Relaxed structures from a DFT study of a Si dangling bond (backed by three Si) near the interface of Al2O3 on Si(001)

They can include metastable forms and reference structures, such as a clean host or a free molecule. Learned potentials proposed many of the starting structures, and made any amorphous part.

A reaction's end (Al54H5O93Si104, net moment 1 μB), relaxed in r2SCAN:
256
Lattice="10.8885 0 0 0 10.8885 0 0.0498 0.3116 31.9149" pbc="T T T"
O 1.445 4.249 0.037
O 4.04 7.1 0.108
Si 8.369 2.583 0.547
Si 0.227 5.299 0.522
Si 5.104 5.921 0.528
Si 5.997 10.444 0.501
Si 10.704 0.449 0.684
Si 2.561 3.2 0.696
Si 3.041 8.258 0.712
Si 7.728 8.818 0.768
Si 6.864 1.35 1.843
Si 1.378 6.967 1.803
Si 6.806 6.968 1.847
Si 9.561 4.17 1.876
Si 9.522 9.721 1.922
Si 1.433 1.561 1.961
Si 4.103 4.35 1.986
Si 4.304 9.687 1.999
Si 2.839 0.163 3.237
Si 5.515 2.85 3.155
Si 8.206 5.593 3.171
Si 0.046 8.317 3.19
Si 0.005 2.865 3.324
Si 2.704 5.669 3.312
Si 8.204 0.157 3.359
Si 5.537 8.275 3.371
Si 4.156 1.546 4.6
Si 6.853 4.225 4.552
Si 1.381 4.256 4.645
Si 9.558 6.963 4.569
Si 1.421 9.684 4.562
Si 9.564 1.52 4.696
Si 4.099 6.969 4.679
Si 6.88 9.648 4.704
Si 0.068 0.135 5.969
Si 5.49 0.164 5.99
Si 2.769 2.883 5.968
Si 8.191 2.905 5.992
Si 0.021 5.62 5.979
Si 5.488 5.571 5.952
Si 2.747 8.347 5.992
Si 8.244 8.291 6.016
Si 1.412 1.507 7.336
Si 4.131 4.234 7.327
Si 9.559 4.256 7.35
Si 6.845 6.93 7.34
Si 1.396 6.974 7.347
Si 4.114 9.693 7.349
Si 9.606 9.675 7.345
Si 6.848 1.526 7.357
Si 2.754 0.148 8.714
Si 8.234 0.151 8.694
Si 0.033 2.868 8.69
Si 5.476 2.889 8.701
Si 2.776 5.598 8.684
Si 8.206 5.598 8.721
Si 0.053 8.331 8.717
Si 5.484 8.312 8.691
Si 4.12 1.517 10.041
Si 1.402 4.236 10.034
Si 6.867 9.672 10.043
Si 9.571 1.51 10.09
Si 6.847 4.232 10.072
Si 4.135 6.945 10.07
Si 9.565 6.988 10.059
Si 1.395 9.681 10.098
Si 5.52 0.181 11.369
Si 2.743 2.853 11.39
Si 8.176 2.859 11.444
Si 0.042 5.617 11.374
Si 5.534 5.614 11.445
Si 2.76 8.296 11.425
Si 8.209 8.325 11.444
Si 0.028 0.142 11.479
Si 4.16 4.179 12.698
Si 9.538 4.293 12.714
Si 4.182 9.688 12.677
Si 1.402 1.522 12.813
Si 6.829 1.483 12.842
Si 1.379 6.935 12.788
Si 6.901 6.967 12.859
Si 9.519 9.684 12.858
Si 2.819 5.519 14.013
Si 10.84 2.942 14.063
Si 5.525 8.422 14.107
Si 2.851 10.991 14.065
Si 5.446 2.861 14.171
Si 8.269 5.571 14.234
Si 10.873 8.275 14.174
Si 8.147 0.147 14.284
Si 4.144 6.973 15.265
Si 1.44 4.191 15.37
Si 1.431 9.675 15.375
Si 9.494 1.659 15.528
Si 6.821 4.194 15.542
Si 4.096 1.47 15.563
Si 9.593 6.94 15.693
Si 6.761 9.679 15.725
Si 0.455 0.606 16.422
Si 2.157 2.283 16.576
Si 2.667 8.139 16.622
Si 5.678 5.901 16.65
Si 0.515 5.804 16.763
Si 7.948 2.727 17.048
Si 7.966 8.095 17.035
Si 5.585 0.427 17.1
O 1.569 7.017 17.171
O 6.844 6.898 17.299
O 6.959 1.381 17.515
H 0.142 0.316 17.85
H 4.879 5.36 17.767
O 3.597 8.721 17.796
O 2.2 2.352 18.239
O 0.429 5.033 18.207
O 8.512 8.748 18.402
O 8.282 3.348 18.478
O 5.186 0.371 18.737
Al 1.069 3.624 19.248
Al 1.613 0.849 19.285
O 1.507 10.024 19.274
Al 7.02 0.884 19.412
Al 3.74 8.266 19.454
O 8.782 0.609 19.602
O 2.512 4.67 19.582
O 5.442 7.619 19.59
O 0.343 2.05 19.678
Al 1.171 6.046 19.749
O 5.435 4.693 19.823
O 7.93 5.617 19.858
Al 8.648 9.635 19.936
Al 6.268 6.159 20.023
O 2.258 7.471 20.001
Al 7.627 3.78 20.147
O 10.699 7.204 20.09
O 6.582 2.292 20.319
O 6.907 10.163 20.322
Al 4.436 0.199 20.424
Al 0.865 8.779 20.351
O 2.892 1.044 20.511
Al 9.832 1.602 20.626
Al 3.916 4.424 20.566
O 0.293 4.676 20.578
Al 9.129 6.633 20.703
O 4.288 9.392 20.708
O 10.178 9.627 20.799
Al 6.032 8.703 20.976
O 8.087 8.108 21.088
O 9.073 3.135 21.161
O 4.141 3.032 21.623
O 6.112 6.622 21.776
O 5.229 0.727 21.929
O 10.619 0.93 22.039
O 3.416 5.493 21.994
Al 2.82 1.905 22.059
Al 5.855 2.497 22.067
O 6.934 4.056 22.053
Al 10.444 4.434 22.143
O 1.386 9.21 22.106
O 9.093 5.69 22.232
O 1.531 3.112 22.373
Al 10.65 10.033 22.511
Al 4.659 6.464 22.745
O 6.226 9.133 22.742
O 7.374 1.666 22.907
Al 8.215 8.441 22.893
Al 6.677 10.927 22.908
Al 8.333 3.116 22.971
Al 2.182 4.643 22.969
O 0.728 5.602 23.054
Al 7.23 5.573 23.098
O 10.005 8.3 23.173
O 8.364 10.217 23.242
O 2.184 0.891 23.332
O 3.987 7.96 23.255
O 10.077 3.167 23.444
Al 2.434 8.765 23.405
Al 0.435 1.806 23.507
Al 10.909 6.986 23.945
O 5.299 2.726 23.965
O 5.493 5.566 23.98
O 7.662 7.142 23.958
O 10.763 10.817 24.24
O 7.958 4.343 24.307
Al 4.988 9.174 24.269
O 3 4.125 24.421
O 5.746 10.823 24.502
O 1.47 7.838 24.57
Al 4.76 4.201 24.704
O 3.211 9.756 24.717
Al 9.147 10.481 24.829
Al 2.156 0.44 25.085
Al 5.085 1.418 25.088
O 1.048 2.054 25.294
O 10.258 6.152 25.356
Al 8.875 5.056 25.593
O 5.71 8.279 25.633
O 3.456 1.571 25.7
Al 7.405 7.673 25.651
O 8.569 9.039 25.682
Al 2.324 3.159 25.849
O 8.563 0.596 26.185
Al 2.006 8.435 26.193
O 7.724 6.086 26.446
O 1.445 10.217 26.433
O 4.498 4.334 26.482
O 1.857 4.908 26.547
O 5.884 2.01 26.564
O 9.88 4.214 26.808
O 3.473 7.433 26.752
Al 0.288 5.74 26.91
Al 3.4 5.698 27.059
Al 7.361 1.361 27.178
O 0.808 7.516 27.18
Al 8.238 9.751 27.342
Al 5.185 8.101 27.401
O 7.255 8.282 27.636
O 2.739 2.885 27.734
Al 4.73 2.855 27.674
Al 0.415 10.854 27.738
Al 9.681 2.97 27.991
O 9.942 9.715 27.951
O 7.971 2.635 28.177
O 5.651 6.53 28.244
Al 7.617 6.588 28.175
O 7.059 10.875 28.214
O 10.624 1.512 28.332
O 4.7 9.408 28.386
O 9.444 6.877 28.52
Al 10.647 8.125 28.479
O 0.523 5.221 28.678
O 4.435 1.342 28.772
O 3.321 5.273 28.842
Al 2.706 1.533 28.947
Al 1.913 4.186 28.869
O 1.801 10.931 28.931
O 5.605 3.766 28.954
Al 5.46 10.745 29.12
O 7.969 5.206 29.279
Al 5.005 5.392 29.409
Al 7.288 3.624 29.525
Al 9.819 5.399 29.608
O 9.914 3.506 29.68
O 1.652 2.686 29.894
O 0.561 8.576 29.888
H 7.128 7.972 30.047
Al 10.856 2.068 30.178
H 7.305 7.359 30.434
Al 1.4 9.937 30.375
O 5.715 10.908 30.841
O 0.397 0.427 31.034
O 5.518 5.548 31.032
O 7.539 3.159 31.152
O 10.283 6.011 31.162
H 3.427 2.888 31.532
O 2.628 9.617 31.494
O 9.788 1.987 31.886

A reaction's end (Al54H5O93Si104, net moment 1 μB), relaxed in r2SCAN:
256
Lattice="10.8885 0 0 0 10.8885 0 0.0498 0.3116 31.9149" pbc="T T T"
O 1.462 4.244 0.023
O 4.038 7.065 0.124
Si 7.378 8.534 0.151
Si 5.977 10.459 0.431
Si 8.374 2.569 0.543
Si 0.244 5.288 0.519
Si 5.101 5.881 0.548
Si 10.71 0.432 0.684
Si 2.566 3.18 0.684
Si 3.049 8.238 0.709
Si 6.876 1.314 1.824
Si 1.391 6.949 1.806
Si 6.823 6.956 1.806
Si 1.441 1.547 1.95
Si 9.577 4.152 1.865
Si 4.098 4.314 1.986
Si 4.32 9.68 1.974
Si 9.578 9.739 1.986
Si 5.523 2.82 3.141
Si 8.23 5.594 3.142
Si 2.853 0.148 3.222
Si 0.071 8.296 3.203
Si 0.014 2.844 3.315
Si 2.714 5.647 3.31
Si 5.564 8.266 3.336
Si 8.188 0.121 3.353
Si 6.869 4.216 4.521
Si 4.165 1.527 4.595
Si 1.387 4.237 4.642
Si 9.57 6.947 4.567
Si 1.448 9.672 4.564
Si 9.571 1.492 4.676
Si 4.127 6.957 4.651
Si 6.877 9.623 4.709
Si 5.503 5.555 5.933
Si 0.078 0.117 5.959
Si 5.495 0.148 5.989
Si 2.778 2.866 5.962
Si 8.201 2.891 5.969
Si 0.03 5.602 5.976
Si 2.777 8.328 5.981
Si 8.253 8.274 6.013
Si 1.419 1.492 7.329
Si 6.858 1.517 7.345
Si 4.142 4.223 7.314
Si 9.566 4.238 7.341
Si 6.853 6.911 7.332
Si 1.412 6.961 7.334
Si 9.615 9.661 7.338
Si 4.125 9.678 7.351
Si 2.76 0.134 8.709
Si 8.243 0.142 8.684
Si 0.04 2.854 8.685
Si 5.485 2.878 8.691
Si 2.788 5.585 8.676
Si 8.214 5.581 8.714
Si 0.066 8.318 8.707
Si 5.495 8.297 8.687
Si 4.127 1.507 10.033
Si 1.411 4.226 10.026
Si 9.575 6.976 10.049
Si 6.876 9.662 10.036
Si 9.577 1.499 10.086
Si 6.853 4.22 10.068
Si 4.142 6.933 10.066
Si 1.401 9.668 10.094
Si 5.527 0.171 11.362
Si 2.75 2.843 11.384
Si 8.182 2.848 11.441
Si 0.05 5.606 11.368
Si 5.54 5.603 11.441
Si 2.767 8.285 11.421
Si 8.218 8.315 11.437
Si 0.033 0.132 11.475
Si 4.164 4.171 12.695
Si 9.544 4.285 12.709
Si 4.187 9.681 12.673
Si 1.407 1.514 12.808
Si 6.833 1.475 12.839
Si 1.384 6.926 12.784
Si 6.907 6.96 12.853
Si 9.524 9.675 12.855
Si 2.823 5.512 14.011
Si 10.844 2.934 14.06
Si 5.531 8.415 14.104
Si 2.856 10.985 14.061
Si 5.449 2.853 14.168
Si 8.274 5.565 14.23
Si 10.878 8.268 14.169
Si 8.151 0.139 14.282
Si 4.148 6.969 15.262
Si 1.441 4.186 15.369
Si 1.434 9.67 15.369
Si 9.496 1.654 15.527
Si 6.825 4.189 15.538
Si 4.096 1.467 15.562
Si 9.594 6.938 15.69
Si 6.763 9.676 15.725
Si 0.458 0.6 16.419
Si 2.157 2.28 16.577
Si 5.682 5.896 16.648
Si 2.669 8.135 16.619
Si 0.515 5.802 16.76
Si 7.948 2.724 17.049
Si 7.966 8.093 17.036
Si 5.583 0.426 17.101
O 1.571 7.012 17.165
O 6.846 6.894 17.298
O 6.956 1.38 17.516
H 0.144 0.309 17.846
H 4.884 5.351 17.763
O 3.592 8.721 17.795
O 2.194 2.353 18.24
O 0.421 5.035 18.206
O 8.51 8.747 18.405
O 8.279 3.35 18.478
O 5.18 0.374 18.738
Al 1.058 3.628 19.249
Al 1.606 0.852 19.288
O 1.5 10.027 19.279
Al 7.013 0.887 19.416
Al 3.733 8.269 19.454
O 8.775 0.612 19.605
O 2.5 4.674 19.585
O 5.436 7.624 19.59
O 0.334 2.053 19.677
O 5.422 4.701 19.823
Al 1.161 6.051 19.751
O 7.921 5.62 19.861
Al 8.641 9.637 19.939
Al 6.259 6.164 20.026
O 2.249 7.475 20.001
Al 7.623 3.783 20.149
O 10.691 7.209 20.094
O 6.575 2.298 20.319
O 6.9 10.165 20.322
Al 4.427 0.203 20.426
Al 0.857 8.783 20.356
O 2.882 1.047 20.516
Al 9.824 1.605 20.628
Al 3.905 4.43 20.568
O 0.279 4.681 20.577
Al 9.121 6.637 20.707
O 4.279 9.395 20.71
O 10.17 9.631 20.804
Al 6.024 8.706 20.98
O 8.079 8.112 21.093
O 9.066 3.138 21.163
O 4.13 3.037 21.623
O 6.101 6.631 21.779
O 5.223 0.732 21.929
O 10.613 0.934 22.041
O 3.406 5.502 21.995
Al 2.807 1.913 22.062
Al 5.845 2.503 22.067
O 6.925 4.062 22.055
Al 10.435 4.437 22.146
O 1.378 9.215 22.113
O 9.082 5.694 22.236
O 1.517 3.12 22.371
Al 10.64 10.038 22.517
Al 4.648 6.473 22.748
O 6.217 9.139 22.747
O 7.363 1.673 22.91
Al 8.204 8.448 22.897
Al 6.666 10.933 22.914
Al 8.322 3.123 22.976
Al 2.171 4.65 22.967
O 0.717 5.609 23.057
Al 7.22 5.579 23.101
O 9.994 8.307 23.18
O 2.177 0.9 23.34
O 3.978 7.968 23.267
O 8.352 10.223 23.253
O 10.066 3.172 23.448
Al 2.425 8.775 23.414
Al 0.422 1.809 23.513
Al 10.9 6.994 23.95
O 5.286 2.735 23.961
O 5.483 5.574 23.981
O 7.651 7.15 23.965
O 10.748 10.825 24.243
O 7.945 4.351 24.313
Al 4.979 9.181 24.284
O 2.99 4.126 24.414
O 5.734 10.832 24.508
O 1.461 7.847 24.578
Al 4.747 4.209 24.702
O 3.202 9.767 24.727
Al 9.134 10.491 24.84
Al 2.151 0.456 25.095
Al 5.077 1.431 25.09
O 1.037 2.064 25.296
O 10.239 6.163 25.357
Al 8.86 5.066 25.6
O 3.45 1.59 25.712
Al 7.393 7.681 25.656
O 5.702 8.29 25.652
O 8.546 9.054 25.701
Al 2.301 3.182 25.85
O 8.561 0.618 26.189
Al 1.995 8.446 26.201
O 1.43 10.229 26.435
O 4.48 4.355 26.481
O 1.841 4.942 26.514
O 7.711 6.099 26.456
O 5.888 2.042 26.55
O 9.866 4.227 26.815
O 3.463 7.448 26.769
Al 0.277 5.751 26.907
Al 3.374 5.713 27.062
Al 7.357 1.385 27.175
O 0.787 7.529 27.181
Al 5.18 8.117 27.428
Al 8.218 9.761 27.363
O 2.693 2.92 27.728
Al 4.718 2.878 27.657
O 7.242 8.294 27.676
Al 0.399 10.862 27.743
Al 9.674 2.985 28.003
O 9.926 9.727 27.963
O 7.964 2.652 28.187
Al 7.604 6.595 28.185
O 7.038 10.899 28.208
O 10.613 1.52 28.342
O 5.649 6.551 28.28
O 4.673 9.435 28.386
O 9.426 6.893 28.543
Al 10.632 8.136 28.485
O 4.404 1.367 28.713
O 0.513 5.231 28.675
O 3.306 5.284 28.846
Al 2.682 1.551 28.923
O 5.592 3.778 28.946
Al 1.897 4.199 28.903
O 1.793 10.941 28.928
Al 5.429 10.785 29.098
O 7.956 5.222 29.301
Al 4.991 5.399 29.422
Al 7.269 3.638 29.534
Al 9.809 5.412 29.619
O 9.916 3.517 29.692
O 1.645 2.686 29.906
O 0.565 8.579 29.883
Al 10.849 2.066 30.185
Al 1.414 9.934 30.369
O 5.622 11.076 30.81
H 6.718 8.29 30.852
O 0.403 0.414 31.037
O 5.505 5.51 31.047
O 7.541 3.154 31.153
O 10.298 6.017 31.167
H 3.438 2.871 31.524
H 8.816 9.012 31.54
O 2.638 9.59 31.485
O 9.79 1.968 31.882

A reaction's end (Al54H5O93Si104, net moment 1 μB), relaxed in r2SCAN:
256
Lattice="10.8885 0 0 0 10.8885 0 0.0498 0.3116 31.9149" pbc="T T T"
O 1.444 4.25 0.037
O 4.041 7.101 0.108
Si 8.369 2.583 0.547
Si 0.227 5.3 0.522
Si 5.104 5.921 0.528
Si 5.998 10.444 0.502
Si 10.704 0.449 0.684
Si 2.561 3.2 0.696
Si 3.041 8.258 0.712
Si 7.728 8.817 0.77
Si 6.864 1.35 1.843
Si 1.379 6.967 1.804
Si 6.806 6.968 1.849
Si 9.561 4.17 1.876
Si 9.523 9.721 1.922
Si 1.433 1.561 1.961
Si 4.103 4.351 1.986
Si 4.304 9.687 2
Si 2.839 0.163 3.237
Si 5.514 2.85 3.155
Si 8.206 5.593 3.171
Si 0.046 8.317 3.19
Si 0.005 2.865 3.325
Si 2.703 5.669 3.313
Si 8.204 0.157 3.359
Si 5.536 8.275 3.372
Si 4.155 1.546 4.601
Si 6.853 4.225 4.552
Si 1.381 4.256 4.645
Si 9.558 6.963 4.569
Si 1.421 9.684 4.563
Si 9.564 1.52 4.696
Si 4.098 6.969 4.679
Si 6.88 9.648 4.704
Si 0.068 0.136 5.97
Si 5.49 0.164 5.99
Si 2.769 2.883 5.968
Si 8.19 2.905 5.992
Si 0.02 5.62 5.979
Si 5.487 5.571 5.952
Si 2.747 8.347 5.992
Si 8.243 8.291 6.016
Si 1.412 1.507 7.336
Si 4.131 4.234 7.328
Si 6.845 6.93 7.34
Si 1.395 6.974 7.347
Si 4.114 9.693 7.35
Si 9.606 9.675 7.345
Si 6.848 1.526 7.358
Si 9.558 4.256 7.35
Si 2.754 0.148 8.714
Si 8.234 0.151 8.694
Si 0.033 2.868 8.691
Si 5.476 2.889 8.701
Si 2.776 5.598 8.684
Si 8.205 5.598 8.721
Si 0.053 8.331 8.717
Si 5.483 8.312 8.691
Si 4.12 1.517 10.042
Si 1.402 4.236 10.034
Si 6.866 9.672 10.043
Si 9.571 1.51 10.091
Si 6.847 4.232 10.072
Si 4.135 6.945 10.07
Si 9.565 6.988 10.059
Si 1.395 9.68 10.098
Si 5.52 0.181 11.369
Si 2.742 2.853 11.39
Si 8.176 2.858 11.444
Si 0.042 5.617 11.375
Si 5.533 5.614 11.445
Si 2.76 8.296 11.425
Si 8.209 8.325 11.445
Si 0.027 0.142 11.479
Si 4.16 4.179 12.698
Si 9.538 4.293 12.714
Si 4.181 9.688 12.677
Si 1.402 1.522 12.813
Si 6.829 1.483 12.842
Si 1.379 6.935 12.788
Si 6.901 6.967 12.859
Si 9.519 9.683 12.858
Si 2.819 5.519 14.013
Si 10.84 2.942 14.063
Si 5.525 8.422 14.107
Si 2.851 10.991 14.065
Si 5.445 2.861 14.171
Si 8.269 5.571 14.235
Si 10.873 8.275 14.174
Si 8.147 0.146 14.284
Si 4.144 6.973 15.264
Si 1.44 4.191 15.37
Si 1.431 9.675 15.375
Si 9.494 1.659 15.528
Si 6.821 4.194 15.542
Si 4.096 1.47 15.563
Si 9.593 6.94 15.693
Si 6.762 9.679 15.724
Si 0.455 0.606 16.421
Si 2.157 2.283 16.576
Si 2.667 8.138 16.622
Si 5.678 5.901 16.65
Si 0.515 5.804 16.763
Si 7.948 2.727 17.048
Si 7.966 8.094 17.035
Si 5.585 0.427 17.099
O 1.569 7.017 17.171
O 6.844 6.897 17.299
O 6.959 1.381 17.515
H 0.142 0.316 17.85
H 4.878 5.36 17.766
O 3.597 8.721 17.796
O 2.201 2.352 18.239
O 0.429 5.033 18.207
O 8.512 8.748 18.403
O 8.282 3.348 18.478
O 5.186 0.371 18.737
Al 1.069 3.624 19.248
Al 1.614 0.849 19.284
O 1.507 10.024 19.274
Al 7.021 0.884 19.411
Al 3.74 8.266 19.453
O 8.782 0.609 19.601
O 2.513 4.67 19.582
O 5.442 7.619 19.59
O 0.344 2.05 19.678
Al 1.171 6.046 19.748
O 5.436 4.693 19.822
O 7.931 5.617 19.858
Al 8.648 9.635 19.936
Al 6.268 6.159 20.023
O 2.258 7.471 20.001
Al 7.626 3.78 20.147
O 10.7 7.204 20.09
O 6.582 2.291 20.32
Al 0.865 8.778 20.35
O 6.908 10.163 20.322
Al 4.436 0.199 20.423
O 2.892 1.043 20.511
Al 9.832 1.602 20.625
Al 3.917 4.423 20.566
O 0.294 4.675 20.578
Al 9.13 6.633 20.703
O 4.288 9.392 20.708
O 10.178 9.627 20.798
Al 6.032 8.702 20.976
O 8.087 8.108 21.088
O 9.073 3.135 21.16
O 4.141 3.032 21.623
O 6.112 6.622 21.776
O 5.229 0.727 21.929
O 10.619 0.93 22.039
O 3.416 5.493 21.994
Al 2.82 1.905 22.058
Al 5.855 2.496 22.067
O 6.934 4.056 22.053
Al 10.445 4.433 22.143
O 1.386 9.21 22.106
O 9.094 5.69 22.232
O 1.531 3.112 22.373
Al 10.65 10.033 22.51
Al 4.66 6.463 22.745
O 6.227 9.133 22.742
O 7.374 1.666 22.907
Al 8.215 8.441 22.893
Al 6.677 10.927 22.907
Al 8.333 3.116 22.97
Al 2.183 4.642 22.968
O 0.729 5.602 23.054
Al 7.23 5.573 23.098
O 10.005 8.299 23.173
O 8.365 10.217 23.242
O 2.185 0.89 23.332
O 3.987 7.96 23.254
O 10.078 3.167 23.444
Al 2.434 8.765 23.404
Al 0.436 1.806 23.506
Al 10.909 6.986 23.944
O 5.299 2.726 23.965
O 5.493 5.566 23.98
O 7.663 7.142 23.959
O 10.764 10.816 24.24
O 7.958 4.343 24.307
Al 4.988 9.174 24.268
O 3 4.125 24.421
O 5.746 10.823 24.502
O 1.47 7.837 24.57
Al 4.761 4.201 24.704
O 3.211 9.756 24.717
Al 9.148 10.482 24.828
Al 2.155 0.44 25.085
Al 5.085 1.417 25.088
O 1.048 2.054 25.294
O 10.258 6.151 25.355
Al 8.875 5.056 25.593
O 5.709 8.278 25.631
O 3.456 1.57 25.7
Al 7.405 7.673 25.651
O 8.57 9.04 25.681
Al 2.324 3.158 25.849
O 8.563 0.598 26.184
Al 2.005 8.435 26.192
O 7.725 6.086 26.446
O 1.445 10.217 26.433
O 4.498 4.335 26.482
O 1.857 4.907 26.547
O 5.884 2.01 26.563
O 9.88 4.215 26.808
O 3.473 7.433 26.752
Al 0.288 5.739 26.909
Al 3.4 5.698 27.059
Al 7.362 1.362 27.177
O 0.807 7.516 27.179
Al 8.238 9.751 27.341
Al 5.186 8.101 27.399
O 7.255 8.281 27.631
O 2.741 2.885 27.733
Al 4.731 2.855 27.674
Al 0.415 10.854 27.738
Al 9.681 2.971 27.991
O 9.943 9.716 27.95
O 7.971 2.636 28.177
O 5.652 6.531 28.246
Al 7.617 6.588 28.174
O 7.06 10.875 28.213
O 10.624 1.512 28.332
O 4.702 9.405 28.389
O 9.443 6.879 28.522
Al 10.648 8.126 28.478
O 0.523 5.222 28.678
O 4.436 1.342 28.772
O 3.321 5.273 28.841
Al 2.707 1.534 28.947
Al 1.913 4.187 28.867
O 1.802 10.932 28.931
O 5.605 3.767 28.953
Al 5.461 10.746 29.121
O 7.969 5.207 29.28
Al 5.006 5.392 29.409
Al 7.288 3.625 29.525
Al 9.819 5.4 29.609
O 9.915 3.507 29.68
O 1.652 2.687 29.893
O 0.564 8.577 29.886
H 7.03 7.961 30.035
Al 10.857 2.069 30.178
H 7.371 7.43 30.435
Al 1.401 9.937 30.375
O 5.716 10.907 30.841
O 0.398 0.428 31.034
O 5.514 5.544 31.033
O 7.54 3.159 31.151
O 10.283 6.012 31.162
H 3.427 2.889 31.532
O 2.628 9.618 31.494
O 9.789 1.988 31.886
